Relaxed point defects in BaSnS3 (Pnma)

Each is one defect in a periodic cell, named by the atoms that it adds and removes. Nearby atoms may have rearranged, and its site needn't be the most stable one. Unless it was free, the lattice is the bulk crystal's, which may come from another functional.

S in place of one Ba atom (Ba15S49Sn16, charge +4), loosely relaxed in r2SCAN+rVV10:
80
Lattice="8.5333 -7.8661 0 8.5333 7.8661 0 0 0 14.5577" pbc="T T T"
S 14.051 0.98 0.031
Sn 1.396 0.979 0.764
Sn 10.027 -3.048 0.863
Sn 10.052 0.977 0.868
Sn 10.027 5.009 0.863
S 8.242 -4.893 1.408
S 8.243 6.853 1.412
S 8.311 -0.947 1.506
S 8.312 2.908 1.505
Ba 4.853 -0.991 2.545
Ba 13.452 -1.005 2.535
Ba 4.85 2.95 2.546
Ba 13.453 2.965 2.533
S 2.395 0.98 3.003
S 10.993 -2.961 3.082
S 11.032 0.98 3.084
S 10.993 4.92 3.082
S 6.798 0.981 4.133
S 6.729 -2.941 4.19
S 15.182 0.981 4.242
S 6.728 4.901 4.191
Ba 9.13 -4.928 4.721
Ba 9.13 6.889 4.724
Ba 9.216 -1.01 4.79
Ba 9.218 2.971 4.788
S 4.056 -0.982 5.739
S 4.058 2.944 5.74
S 12.488 -1.047 5.866
S 12.488 3.013 5.868
Sn 5.782 0.98 6.33
Sn 5.687 -2.935 6.396
Sn 14.127 0.982 6.441
Sn 5.686 4.899 6.396
S 1.371 0.984 7.178
S 9.949 0.984 7.246
S 7.073 -4.926 7.32
S 7.197 -1.03 7.287
S 15.606 -0.98 7.322
S 7.197 2.992 7.285
S 9.918 -3.114 7.386
S 9.92 5.083 7.39
Sn 11.463 -5.046 8.013
Sn 2.93 -0.852 8.014
Sn 11.347 -1.048 8.161
Sn 11.349 3.014 8.163
S 4.7 0.983 8.601
S 13.015 -3.078 8.817
S 4.483 -2.827 8.817
S 12.976 0.98 8.776
Ba 7.769 -2.986 9.711
Ba 7.981 0.983 9.664
Ba 7.766 4.944 9.711
Ba 7.589 -6.884 9.801
S 10.585 -5.838 10.414
S 10.251 -1.085 10.354
S 2.052 -0.062 10.415
S 10.251 3.049 10.354
S 5.926 -4.788 11.506
S 14.459 -1.117 11.51
S 5.89 -0.696 11.669
S 5.892 2.658 11.668
Ba 11.984 -3.146 12.001
Ba 3.45 -2.76 12
Ba 12.068 0.983 11.993
S 4.963 0.983 12.486
S 8.771 -3.02 12.972
S 8.771 4.979 12.976
S 8.636 -6.887 13.051
S 8.743 0.979 13.08
Sn 7.005 -4.976 13.701
Sn 15.539 -0.929 13.705
Sn 7.348 -1.167 13.824
Sn 7.345 3.127 13.825
S 11.388 -4.978 14.464
S 5.632 -2.872 14.514
S 11.394 -1.056 14.484
S 2.857 -0.93 14.465
S 5.668 0.982 14.46
S 11.391 3.012 14.484
S 5.634 4.834 14.517

S in place of one Ba atom (Ba15S49Sn16, charge -2), relaxed in r2SCAN+rVV10:
80
Lattice="8.5333 -7.8661 0 8.5333 7.8661 0 0 0 14.5577" pbc="T T T"
S 11.439 -4.96 0.009
S 5.638 4.894 0.049
S 5.685 -2.943 0.072
S 2.877 -1.024 0.054
S 5.674 0.97 0.065
S 14.144 0.988 0.069
Sn 10.006 -3.009 0.846
Sn 1.471 0.959 0.787
Sn 10.001 0.986 0.843
Sn 9.966 4.932 0.879
S 8.301 -4.955 1.503
S 8.334 -0.993 1.492
S 8.303 2.96 1.492
S 8.269 6.891 1.507
Ba 4.938 -0.981 2.519
Ba 13.471 -0.992 2.523
Ba 4.931 2.934 2.53
Ba 13.469 2.958 2.531
S 11.021 -2.937 3.084
S 2.468 0.972 3.058
S 11.022 0.985 3.076
S 11.004 4.892 3.114
S 6.745 -2.949 4.229
S 15.257 0.984 4.238
S 6.727 4.91 4.25
S 6.718 0.993 4.271
Ba 9.206 -4.912 4.725
Ba 9.175 6.88 4.728
Ba 9.188 -0.971 4.753
Ba 9.187 2.947 4.775
S 4.025 -1.038 5.721
S 12.552 -0.962 5.82
S 12.548 2.944 5.814
S 3.998 3.014 5.802
Sn 5.696 -2.961 6.446
Sn 14.209 0.986 6.449
Sn 5.651 1.006 6.479
Sn 5.672 4.919 6.464
S 9.912 -2.908 7.201
S 1.358 0.997 7.166
S 7.153 -4.918 7.296
S 7.132 -0.988 7.312
S 15.669 -0.983 7.333
S 9.923 0.995 7.267
S 7.134 2.972 7.344
S 9.878 4.918 7.278
Sn 2.875 -0.968 7.962
Sn 11.321 -4.918 8.112
Sn 11.366 -0.99 8.143
Sn 11.375 2.968 8.153
S 4.499 0.975 8.741
S 4.512 -2.963 8.753
S 13.023 -2.948 8.767
S 13.037 0.992 8.773
Ba 7.776 -6.842 9.819
Ba 7.857 -2.931 9.793
Ba 7.898 0.984 9.84
Ba 7.812 4.909 9.874
S 10.181 -4.881 10.228
S 1.776 -0.91 10.237
S 10.36 -1.004 10.366
S 10.348 3.014 10.37
S 3.106 0.18 11.283
S 6.03 -4.88 11.542
S 6.258 -0.983 11.533
S 14.534 -1.01 11.539
S 6.118 2.893 11.504
Ba 12.115 -3.225 12.012
Ba 3.673 -2.702 12.049
Ba 12.124 1.002 12.064
S 8.712 -6.902 13.085
S 8.812 -3.003 13.13
S 8.836 1.005 13.124
S 8.766 4.945 13.108
Sn 7.115 -4.93 13.744
Sn 15.621 -0.983 13.744
Sn 7.091 2.922 13.724
Sn 7.141 -0.962 13.754
S 11.436 -1.014 14.524
S 11.43 2.984 14.547

S in place of one Ba atom (Ba15S49Sn16, charge +3, atomic moments summing to 0.7 μB), loosely relaxed in r2SCAN+rVV10:
80
Lattice="8.5333 -7.8661 0 8.5333 7.8661 0 0 0 14.5577" pbc="T T T"
S 14.063 0.981 0.038
S 5.733 0.983 0.136
Sn 1.389 0.98 0.769
Sn 10.005 -3.033 0.851
Sn 10.062 0.979 0.855
Sn 10.004 4.993 0.85
S 8.234 -4.902 1.426
S 8.235 6.864 1.428
S 8.353 -0.993 1.538
S 8.353 2.955 1.538
Ba 13.45 -1.012 2.526
Ba 13.452 2.971 2.525
Ba 4.849 -0.994 2.559
Ba 4.846 2.954 2.561
S 2.39 0.979 3.017
S 10.99 -2.957 3.079
S 11.043 0.981 3.082
S 10.991 4.917 3.078
S 6.813 0.98 4.149
S 6.735 -2.944 4.198
S 15.182 0.979 4.25
S 6.735 4.904 4.199
Ba 9.132 -4.921 4.703
Ba 9.133 6.881 4.705
Ba 9.227 -1.017 4.777
Ba 9.228 2.977 4.776
S 4.061 -0.989 5.735
S 4.062 2.952 5.735
S 12.495 -1.048 5.865
S 12.493 3.012 5.867
Sn 5.795 0.98 6.334
Sn 5.694 -2.937 6.4
Sn 14.132 0.981 6.447
Sn 5.694 4.899 6.4
S 1.369 0.983 7.149
S 9.97 0.982 7.232
S 7.078 -4.926 7.324
S 7.208 -1.034 7.285
S 15.611 -0.981 7.324
S 7.21 2.995 7.285
S 9.91 -3.115 7.384
S 9.911 5.082 7.389
Sn 11.456 -5.047 7.996
Sn 2.923 -0.852 7.998
Sn 11.356 -1.059 8.161
Sn 11.359 3.022 8.163
S 4.699 0.983 8.581
S 13.012 -3.082 8.809
S 4.483 -2.825 8.806
S 12.974 0.98 8.777
Ba 7.762 -2.978 9.745
Ba 8.033 0.982 9.656
Ba 7.758 4.938 9.745
Ba 7.552 -6.886 9.819
S 10.548 -5.838 10.382
S 10.277 -1.101 10.358
S 2.013 -0.062 10.382
S 10.277 3.064 10.359
S 5.906 -4.789 11.51
S 14.44 -1.117 11.512
S 6.009 -0.712 11.591
S 6.011 2.675 11.592
S 4.919 0.983 11.933
Ba 12.002 -3.177 12.027
Ba 3.469 -2.727 12.024
Ba 12.068 0.982 12.024
S 8.714 -2.972 13.024
S 8.715 4.933 13.026
S 8.624 -6.886 13.055
S 8.77 0.979 13.128
Sn 7.003 -4.944 13.707
Sn 15.536 -0.96 13.71
Sn 7.221 -1.04 13.895
Sn 7.22 3.003 13.896
S 11.379 -4.982 14.481
S 5.596 -2.88 14.542
S 11.413 -1.054 14.491
S 2.847 -0.925 14.481
S 11.412 3.012 14.491
S 5.597 4.843 14.545

S in place of one Ba atom (Ba15S49Sn16, charge -1, atomic moments summing to 0.6 μB), relaxed in r2SCAN+rVV10:
80
Lattice="8.5333 -7.8661 0 8.5333 7.8661 0 0 0 14.5577" pbc="T T T"
S 2.861 -1 0.022
S 5.648 0.972 0.047
S 5.662 -2.941 0.068
S 14.122 0.984 0.069
S 5.636 4.896 0.052
Sn 9.979 -2.994 0.845
Sn 1.453 0.972 0.79
Sn 9.974 0.98 0.843
Sn 9.959 4.938 0.862
S 8.283 -4.945 1.5
S 8.309 -0.995 1.479
S 8.295 2.959 1.475
S 8.266 6.895 1.503
Ba 4.936 -0.982 2.506
Ba 13.457 -0.995 2.528
Ba 4.925 2.932 2.515
Ba 13.455 2.954 2.531
S 11.012 -2.95 3.078
S 2.466 0.97 3.05
S 11.01 0.983 3.069
S 11.002 4.904 3.093
S 6.76 -2.962 4.225
S 6.757 0.984 4.239
S 15.252 0.981 4.243
S 6.736 4.911 4.239
Ba 9.212 -4.928 4.732
Ba 9.178 6.882 4.727
Ba 9.211 -0.991 4.76
Ba 9.21 2.957 4.771
S 4.063 -1.04 5.71
S 12.549 -0.978 5.833
S 12.556 2.946 5.827
S 4.028 2.993 5.783
Sn 5.733 -2.976 6.446
Sn 5.713 0.994 6.44
Sn 14.211 0.979 6.455
Sn 5.691 4.915 6.452
S 1.388 0.974 7.22
S 7.169 -4.937 7.319
S 9.918 -2.959 7.267
S 7.167 -1.008 7.322
S 15.676 -0.984 7.339
S 9.929 0.992 7.284
S 7.166 2.973 7.332
S 9.902 4.953 7.319
Sn 2.937 -0.973 7.941
Sn 11.387 -4.931 8.087
Sn 11.375 -0.996 8.153
Sn 11.388 2.965 8.161
S 4.563 0.98 8.683
S 4.537 -2.964 8.753
S 13.043 -2.96 8.77
S 13.043 0.984 8.786
Ba 7.746 -6.867 9.837
Ba 7.86 -2.958 9.849
Ba 7.902 0.98 9.85
Ba 7.78 4.899 9.879
S 10.285 -4.998 10.286
S 1.869 -0.877 10.273
S 10.355 -1.036 10.372
S 10.352 3.047 10.376
S 2.958 0.508 11.212
S 6.005 -4.89 11.546
S 6.157 -0.97 11.503
S 14.526 -1.005 11.543
S 6.087 2.885 11.5
Ba 12.14 -3.174 12.055
Ba 3.671 -2.744 12.1
Ba 12.099 0.989 12.07
S 8.681 -6.895 13.089
S 8.77 -2.989 13.109
S 8.808 0.988 13.106
S 8.754 4.95 13.095
Sn 7.103 -0.958 13.727
Sn 7.077 2.918 13.715
Sn 7.089 -4.931 13.754
Sn 15.607 -0.981 13.753
S 11.406 -4.946 14.55
S 11.418 -1.012 14.528
S 11.414 2.978 14.535

S in place of one Sn atom (Ba16S49Sn15, charge +2), loosely relaxed in r2SCAN+rVV10:
80
Lattice="8.5333 -7.8661 0 8.5333 7.8661 0 0 0 14.5577" pbc="T T T"
S 5.589 4.912 0.04
S 5.162 -2.5 0.051
S 14.287 0.889 0.07
S 5.399 1.192 0.115
S 3.426 2.357 0.159
Sn 9.925 1.062 0.834
Sn 9.556 -2.597 0.922
Sn 9.934 4.811 0.889
S 2.03 1.192 1
S 7.914 -4.482 1.362
S 8.435 6.719 1.413
S 8.044 -0.728 1.488
S 8.248 2.926 1.478
Ba 13.445 -0.992 2.522
Ba 13.432 2.94 2.522
Ba 4.937 -0.931 2.74
Ba 5.097 3.054 2.733
S 10.895 -3.038 2.869
S 10.961 0.954 3.037
S 2.546 1.104 2.99
S 11.038 4.905 3.064
S 6.741 -2.956 4.234
S 15.258 0.981 4.192
S 6.801 0.994 4.284
S 6.8 4.988 4.286
Ba 9.129 -4.917 4.748
Ba 9.197 6.911 4.712
Ba 9.222 -1.003 4.796
Ba 9.234 2.956 4.788
S 4.017 -0.961 5.807
S 12.556 -1.002 5.8
S 12.565 2.936 5.792
S 4.025 2.96 5.798
Sn 5.698 -2.974 6.449
Sn 14.231 0.969 6.428
Sn 5.699 0.992 6.47
Sn 5.703 4.934 6.476
S 9.921 -2.958 7.24
S 1.377 1 7.233
S 9.916 0.961 7.234
S 9.913 4.913 7.225
S 7.146 -4.93 7.31
S 7.133 -0.998 7.317
S 15.695 -0.971 7.313
S 7.146 2.949 7.323
Sn 11.364 -4.907 8.111
Sn 2.811 -0.989 8.078
Sn 11.379 -0.982 8.125
Sn 11.367 2.93 8.089
S 4.502 -2.966 8.73
S 4.488 0.986 8.744
S 13.047 0.981 8.748
S 13.035 -2.95 8.769
Ba 7.836 -6.898 9.818
Ba 7.888 -2.963 9.773
Ba 7.858 0.971 9.774
Ba 7.837 4.892 9.791
S 10.317 -4.918 10.337
S 1.753 -1.034 10.276
S 10.326 -0.988 10.34
S 10.297 2.876 10.294
S 5.997 -1.006 11.424
S 5.992 2.927 11.522
S 14.618 -1.033 11.57
S 6.125 -4.881 11.661
Ba 3.559 -3.063 11.839
Ba 3.552 0.886 11.864
Ba 12.108 -2.94 12.036
Ba 12.195 0.942 12.022
S 8.929 -7.032 12.912
S 8.847 4.881 13.027
S 8.727 -2.887 13.086
S 8.599 1.033 13.097
Sn 7.051 -0.951 13.578
Sn 7.402 -5.309 13.666
Sn 15.782 -1.018 13.744
Sn 7.089 3.12 13.685
S 3.422 -1.385 14.471
S 11.284 -0.937 14.541
S 11.407 2.906 14.492

Ba in place of one S atom (Ba17S47Sn16, charge +2), loosely relaxed in r2SCAN+rVV10:
80
Lattice="8.5333 -7.8661 0 8.5333 7.8661 0 0 0 14.5577" pbc="T T T"
S 5.455 -2.722 0.026
S 14.638 0.979 0.046
S 5.431 4.667 0.029
S 5.67 0.973 0.052
Sn 10.034 -2.873 0.829
Sn 10.027 0.983 0.846
Sn 10.032 4.843 0.824
Sn 1.202 1.008 1.127
S 8.359 -0.925 1.459
S 8.355 2.884 1.456
S 8.195 -4.515 1.571
S 8.189 6.465 1.568
Ba 13.466 -1.003 2.559
Ba 4.866 -0.942 2.57
Ba 4.872 2.888 2.579
Ba 13.467 2.952 2.551
S 11.049 -2.957 3.047
S 11.048 4.904 3.044
S 11.052 0.977 3.068
S 2.426 0.978 3.196
S 6.693 -2.911 4.216
S 6.748 0.971 4.219
S 15.281 0.976 4.19
S 6.694 4.858 4.219
Ba 9.203 -0.993 4.742
Ba 9.201 2.94 4.737
Ba 9.164 -4.874 4.776
Ba 9.162 6.824 4.767
S 4.009 -0.971 5.825
S 12.517 -1.015 5.808
S 4.007 2.918 5.828
S 12.517 2.96 5.803
Sn 5.661 -2.902 6.422
Sn 5.723 0.974 6.435
Sn 14.143 0.972 6.35
Sn 5.661 4.842 6.425
S 7.092 -4.875 7.244
S 15.625 -1.049 7.245
S 1.41 0.974 7.218
S 9.934 0.977 7.244
S 9.929 -2.983 7.284
S 7.151 -0.987 7.318
S 7.155 2.932 7.317
S 9.926 4.932 7.279
Sn 11.377 -4.942 8.139
Sn 2.841 -0.978 8.135
Sn 11.372 -0.998 8.125
Sn 11.372 2.95 8.122
S 13.057 0.973 8.734
S 13.038 -2.982 8.777
S 4.504 -2.936 8.772
S 4.506 0.971 8.762
Ba 7.695 -6.889 9.388
Ba 7.921 -2.961 9.782
Ba 7.928 0.98 9.781
Ba 7.916 4.901 9.788
S 10.285 -5.018 10.4
S 10.372 -0.972 10.356
S 1.752 -0.907 10.396
S 10.373 2.924 10.353
S 6.152 -1.04 11.485
S 6.143 2.986 11.484
S 6.321 -4.993 11.613
S 14.847 -0.923 11.618
Ba 3.604 -2.951 11.967
Ba 12.129 -2.971 11.968
Ba 3.954 0.976 11.979
Ba 12.282 0.982 12.042
Ba 8.967 -6.923 12.603
S 8.839 0.977 13.031
S 8.758 -2.849 13.087
S 8.741 4.799 13.09
Sn 7.174 -0.873 13.715
Sn 7.165 2.823 13.715
Sn 6.952 -4.468 13.936
Sn 15.462 -1.453 13.949
S 11.221 -4.941 14.379
S 2.682 -0.975 14.353
S 11.515 -0.948 14.482
S 11.51 2.904 14.482

Ba in place of one S atom (Ba17S47Sn16, charge +4), loosely relaxed in r2SCAN+rVV10:
80
Lattice="8.5333 -7.8661 0 8.5333 7.8661 0 0 0 14.5577" pbc="T T T"
S 14.243 0.978 0.023
S 5.473 -2.771 0.087
S 5.694 0.977 0.051
S 5.455 4.724 0.09
Sn 9.98 -2.904 0.831
Sn 10.027 0.984 0.837
Sn 9.979 4.871 0.825
Sn 1.534 0.986 1.217
S 8.252 6.938 1.447
S 8.249 -4.967 1.453
S 8.318 -0.981 1.467
S 8.316 2.946 1.466
Ba 13.392 -0.996 2.609
Ba 4.971 -0.947 2.602
Ba 4.969 2.894 2.61
Ba 13.398 2.947 2.601
S 10.995 -3.055 3.013
S 10.997 5.003 3.007
S 10.992 0.979 3.064
S 2.533 0.972 3.324
S 6.731 -2.943 4.183
S 6.804 0.97 4.227
S 15.252 0.974 4.195
S 6.729 4.89 4.185
Ba 9.131 -4.899 4.815
Ba 9.212 -1.011 4.769
Ba 9.212 2.96 4.767
Ba 9.13 6.844 4.811
S 4.039 -0.978 5.807
S 12.498 -1.036 5.805
S 4.034 2.921 5.818
S 12.498 2.98 5.799
Sn 14.099 0.974 6.336
Sn 5.678 -2.905 6.4
Sn 5.76 0.97 6.432
Sn 5.676 4.844 6.404
S 7.069 -4.88 7.238
S 15.601 -1.044 7.239
S 1.444 0.972 7.216
S 9.935 -3.007 7.282
S 7.167 -1.006 7.312
S 9.934 0.974 7.255
S 7.167 2.947 7.313
S 9.936 4.952 7.28
Sn 11.401 -4.94 8.134
Sn 2.873 -0.983 8.118
Sn 11.362 -1.013 8.13
Sn 11.363 2.957 8.125
S 4.539 0.971 8.739
S 13.043 0.972 8.725
S 13.047 -2.983 8.774
S 4.515 -2.942 8.767
Ba 7.693 -6.891 9.334
Ba 7.928 -2.986 9.762
Ba 7.939 0.977 9.771
Ba 7.924 4.931 9.762
S 10.305 -5.03 10.404
S 10.348 -1.001 10.36
S 1.785 -0.909 10.389
S 10.354 2.957 10.358
S 6.201 -1.08 11.505
S 6.197 3.035 11.509
S 6.32 -5.04 11.611
S 14.839 -0.885 11.613
Ba 4.051 0.978 11.9
Ba 12.132 -2.977 11.955
Ba 3.624 -2.946 11.953
Ba 12.184 0.978 11.994
Ba 9.038 -6.944 12.472
S 8.853 0.982 13.081
S 8.744 -2.958 13.161
S 8.726 4.931 13.165
Sn 7.181 -0.9 13.734
Sn 7.175 2.86 13.738
Sn 6.845 -4.596 13.928
Sn 15.344 -1.303 13.942
S 11.194 -5.125 14.369
S 2.67 -0.793 14.372
S 11.464 -0.999 14.489
S 11.462 2.961 14.488

Ba in place of one S atom (Ba17S47Sn16, charge +3, atomic moments summing to 0.6 μB), loosely relaxed in r2SCAN+rVV10:
80
Lattice="8.5333 -7.8661 0 8.5333 7.8661 0 0 0 14.5577" pbc="T T T"
S 5.685 0.973 0.05
S 14.435 0.977 0.028
S 5.451 -2.746 0.058
S 5.445 4.696 0.057
Sn 10.003 -2.907 0.836
Sn 10.02 0.974 0.845
Sn 10.005 4.856 0.836
Sn 1.401 0.978 1.131
S 8.222 -4.744 1.503
S 8.331 -0.97 1.465
S 8.33 2.921 1.463
S 8.221 6.693 1.503
Ba 13.43 -1.004 2.577
Ba 4.926 -0.944 2.594
Ba 4.926 2.89 2.596
Ba 13.43 2.95 2.577
S 11.024 -3.003 3.037
S 11.025 4.953 3.038
S 11.022 0.973 3.066
S 2.477 0.972 3.238
S 6.716 -2.93 4.2
S 6.782 0.973 4.229
S 15.265 0.974 4.189
S 6.717 4.876 4.201
Ba 9.148 -4.892 4.789
Ba 9.21 -1.005 4.757
Ba 9.211 2.953 4.754
Ba 9.148 6.838 4.79
S 4.022 -0.971 5.817
S 12.507 -1.027 5.806
S 4.022 2.92 5.82
S 12.506 2.976 5.805
Sn 14.122 0.974 6.34
Sn 5.668 -2.898 6.41
Sn 5.738 0.973 6.435
Sn 5.669 4.845 6.412
S 7.079 -4.876 7.241
S 15.612 -1.044 7.244
S 1.429 0.977 7.22
S 9.935 0.977 7.247
S 9.93 -2.997 7.283
S 7.161 -0.994 7.314
S 7.161 2.941 7.313
S 9.929 4.949 7.284
Sn 11.392 -4.937 8.135
Sn 2.858 -0.977 8.134
Sn 11.365 -1.005 8.127
Sn 11.365 2.957 8.127
S 13.049 0.975 8.725
S 13.04 -2.98 8.776
S 4.508 -2.936 8.774
S 4.522 0.974 8.757
Ba 7.697 -6.89 9.37
Ba 7.919 -2.97 9.773
Ba 7.933 0.976 9.775
Ba 7.92 4.922 9.777
S 10.295 -5.016 10.402
S 10.358 -0.991 10.357
S 1.762 -0.9 10.401
S 10.359 2.942 10.358
S 6.176 -1.061 11.497
S 6.173 3.013 11.494
S 6.3 -5.011 11.606
S 14.84 -0.9 11.611
Ba 4.005 0.977 11.938
Ba 12.132 -2.973 11.962
Ba 3.605 -2.943 11.961
Ba 12.224 0.976 12.026
Ba 9.005 -6.897 12.553
S 8.747 -2.919 13.119
S 8.843 0.974 13.056
S 8.741 4.861 13.124
Sn 7.176 -0.893 13.725
Sn 7.17 2.84 13.725
Sn 6.88 -4.529 13.925
Sn 15.411 -1.388 13.93
S 11.241 -5.019 14.382
S 2.7 -0.897 14.37
S 11.477 -0.981 14.486
S 11.477 2.929 14.488

Ba in place of one Sn atom (Ba17S48Sn15, charge -2), relaxed in r2SCAN+rVV10:
80
Lattice="8.5333 -7.8661 0 8.5333 7.8661 0 0 0 14.5577" pbc="T T T"
S 5.599 0.982 0.023
S 14.31 0.984 0.094
Sn 9.99 -2.877 0.809
Sn 9.943 0.982 0.827
Sn 9.984 4.839 0.81
Ba 1.214 0.983 1.141
S 8.293 -0.911 1.445
S 8.291 2.877 1.444
S 8.119 -4.432 1.539
S 8.115 6.4 1.534
Ba 4.917 -0.999 2.51
Ba 13.491 -1.005 2.493
Ba 4.917 2.959 2.514
Ba 13.491 2.968 2.495
S 11.027 0.984 3.049
S 11.032 -2.903 3.057
S 11.031 4.864 3.057
S 2.806 0.98 3.569
S 6.752 0.981 4.231
S 15.334 0.98 4.193
S 6.745 -2.951 4.256
S 6.746 4.913 4.256
Ba 9.205 -0.982 4.724
Ba 9.204 2.943 4.723
Ba 9.277 -4.903 4.766
Ba 9.278 6.865 4.767
S 12.584 -0.967 5.804
S 12.583 2.931 5.804
S 4.047 -1.046 5.853
S 4.047 3.009 5.853
Sn 5.694 0.981 6.436
Sn 14.262 0.982 6.416
Sn 5.714 -2.949 6.464
Sn 5.713 4.911 6.464
S 9.925 -2.932 7.245
S 9.924 0.983 7.223
S 9.926 4.897 7.244
S 7.177 -4.922 7.316
S 7.168 -0.974 7.334
S 15.71 -0.984 7.314
S 1.393 0.983 7.269
S 7.168 2.935 7.332
Sn 11.381 -4.91 8.134
Sn 2.847 -0.993 8.135
Sn 11.384 -0.971 8.107
Sn 11.384 2.934 8.107
S 13.062 0.982 8.74
S 4.522 -2.979 8.772
S 13.055 -2.925 8.773
S 4.517 0.981 8.75
Ba 7.836 -6.886 9.812
Ba 7.856 -2.937 9.83
Ba 7.848 0.982 9.813
Ba 7.857 4.904 9.828
S 10.313 -4.914 10.326
S 1.782 -0.99 10.328
S 10.321 -0.949 10.307
S 10.322 2.911 10.309
S 6.041 -4.901 11.48
S 14.572 -1.002 11.479
S 5.991 -0.945 11.46
S 5.99 2.909 11.457
Ba 3.59 -2.982 11.995
Ba 12.121 -2.921 11.992
Ba 12.18 0.983 12.037
Ba 3.483 0.982 12.143
S 8.686 -6.885 12.863
S 8.775 -2.857 13.008
S 8.73 0.981 13.04
S 8.77 4.816 13.01
Sn 7.162 -4.878 13.689
Sn 7.066 -0.985 13.671
Sn 15.695 -1.024 13.688
Sn 7.06 2.948 13.67
S 11.439 -4.682 14.448
S 2.9 -1.223 14.446
S 5.61 -2.956 14.471
S 11.429 -0.918 14.502
S 11.427 2.88 14.504
S 5.606 4.923 14.471

Ba in place of one Sn atom (Ba17S48Sn15, charge -1, atomic moments summing to 0.7 μB), loosely relaxed in r2SCAN+rVV10:
80
Lattice="8.5333 -7.8661 0 8.5333 7.8661 0 0 0 14.5577" pbc="T T T"
S 5.576 1.032 0.049
S 5.488 -2.765 0.062
S 14.324 0.958 0.07
Sn 9.955 -2.839 0.751
Sn 9.947 0.977 0.827
Sn 9.986 4.786 0.838
Ba 1.217 1.031 1.156
S 7.971 -4.399 1.385
S 8.281 -0.897 1.439
S 8.295 2.871 1.452
S 8.167 6.409 1.502
Ba 13.478 -1.016 2.5
Ba 4.891 2.969 2.536
Ba 13.465 2.953 2.515
Ba 4.922 -0.954 2.625
S 10.957 -2.936 3.01
S 11.024 0.968 3.044
S 11.037 4.866 3.069
S 2.776 0.989 3.583
S 6.759 -2.964 4.247
S 6.765 1.005 4.243
S 15.342 0.975 4.176
S 6.745 4.91 4.245
Ba 9.204 -0.984 4.731
Ba 9.212 2.945 4.74
Ba 9.27 -4.905 4.812
Ba 9.271 6.854 4.777
S 12.587 -0.974 5.801
S 12.594 2.927 5.804
S 4.061 -1.05 5.863
S 4.05 3.008 5.858
Sn 5.707 0.986 6.447
Sn 14.269 0.972 6.404
Sn 5.727 -2.959 6.462
Sn 5.721 4.908 6.459
S 9.931 -2.932 7.247
S 9.93 0.979 7.228
S 7.178 -4.93 7.321
S 7.174 -0.978 7.329
S 15.714 -0.986 7.308
S 1.408 0.974 7.273
S 7.176 2.939 7.337
S 9.939 4.898 7.252
Sn 11.386 -4.907 8.143
Sn 2.858 -0.999 8.143
Sn 11.386 -0.973 8.112
Sn 11.388 2.928 8.108
S 13.068 0.977 8.738
S 4.533 -2.987 8.776
S 13.06 -2.925 8.77
S 4.524 0.981 8.756
Ba 7.854 -6.891 9.789
Ba 7.867 -2.924 9.812
Ba 7.851 0.977 9.813
Ba 7.87 4.9 9.815
S 10.311 -4.907 10.336
S 1.791 -0.991 10.338
S 10.321 -0.956 10.316
S 10.325 2.905 10.311
S 6.039 -4.893 11.505
S 5.971 -0.955 11.478
S 14.593 -1.001 11.475
S 6.012 2.928 11.462
Ba 3.573 -2.991 11.955
Ba 12.138 -2.914 11.972
Ba 12.168 0.963 12.022
Ba 3.52 1.004 12.109
S 8.754 -6.959 12.84
S 8.668 -2.844 13.002
S 8.728 0.992 13.041
S 8.796 4.821 13.018
Sn 7.247 -5.033 13.603
Sn 15.696 -1.07 13.681
Sn 7.022 -0.902 13.692
Sn 7.063 2.952 13.678
S 11.395 -4.66 14.417
S 3.014 -1.274 14.474
S 11.427 -0.918 14.485
S 11.438 2.875 14.495
S 5.609 4.911 14.48

Sn in place of one S atom (Ba16S47Sn17, charge -2), loosely relaxed in r2SCAN+rVV10:
80
Lattice="8.5333 -7.8661 0 8.5333 7.8661 0 0 0 14.5577" pbc="T T T"
S 11.438 -0.977 0.002
S 11.444 2.93 0.005
S 14.205 1.003 0.097
Sn 9.926 -2.947 0.829
Sn 9.948 4.903 0.829
Sn 9.982 0.98 0.855
Sn 9.385 -6.939 1.392
S 8.307 -0.928 1.507
S 8.31 2.893 1.507
S 8.213 -4.634 1.803
S 8.209 6.571 1.827
Ba 4.874 -0.982 2.426
Ba 4.885 2.938 2.421
Ba 13.505 -0.991 2.476
Ba 13.504 2.953 2.493
S 11.072 -2.946 3.031
S 11.068 4.894 3.048
S 11.047 0.976 3.077
S 2.455 0.979 3.182
S 6.696 0.979 4.195
S 15.303 0.978 4.24
S 6.698 -2.91 4.255
S 6.692 4.87 4.255
Ba 9.204 -0.985 4.702
Ba 9.2 2.94 4.703
Ba 9.208 -4.867 4.798
Ba 9.21 6.822 4.811
S 4.004 -0.977 5.805
S 12.555 -0.987 5.794
S 4.005 2.937 5.797
S 12.557 2.948 5.794
Sn 5.672 -2.926 6.45
Sn 5.693 0.981 6.425
Sn 14.221 0.98 6.432
Sn 5.669 4.886 6.451
S 9.909 -2.925 7.241
S 9.921 0.983 7.205
S 9.912 4.888 7.244
S 7.135 -4.909 7.315
S 7.153 -0.969 7.306
S 15.666 -1 7.316
S 1.363 0.982 7.253
S 7.151 2.93 7.308
Sn 11.364 -4.917 8.106
Sn 2.83 -0.986 8.115
Sn 11.382 -0.972 8.095
Sn 11.386 2.936 8.097
S 13.033 -2.968 8.739
S 4.504 -2.936 8.741
S 4.51 0.98 8.726
S 13.046 0.982 8.73
Ba 7.824 -6.884 9.774
Ba 7.884 -2.963 9.816
Ba 7.913 0.981 9.787
Ba 7.887 4.926 9.821
S 10.339 -4.947 10.335
S 1.802 -0.957 10.339
S 10.354 -0.973 10.305
S 10.359 2.934 10.307
S 6.002 -4.903 11.407
S 14.535 -0.992 11.385
S 6.115 -1.008 11.453
S 6.113 2.962 11.45
Ba 3.844 0.969 11.902
Ba 12.141 -2.932 12.035
Ba 3.594 -2.961 12.057
Ba 12.193 0.979 12.078
S 8.817 -2.735 13.023
S 8.797 0.984 13.036
S 8.836 4.692 13.026
Sn 9.305 -6.744 13.219
Sn 15.7 -1.017 13.629
Sn 7.117 -4.861 13.664
Sn 7.181 -0.95 13.683
Sn 7.175 2.926 13.684
S 11.209 -4.935 14.308
S 2.703 -0.99 14.392
S 5.684 -2.9 14.54
S 5.665 0.983 14.531
S 5.68 4.868 14.524
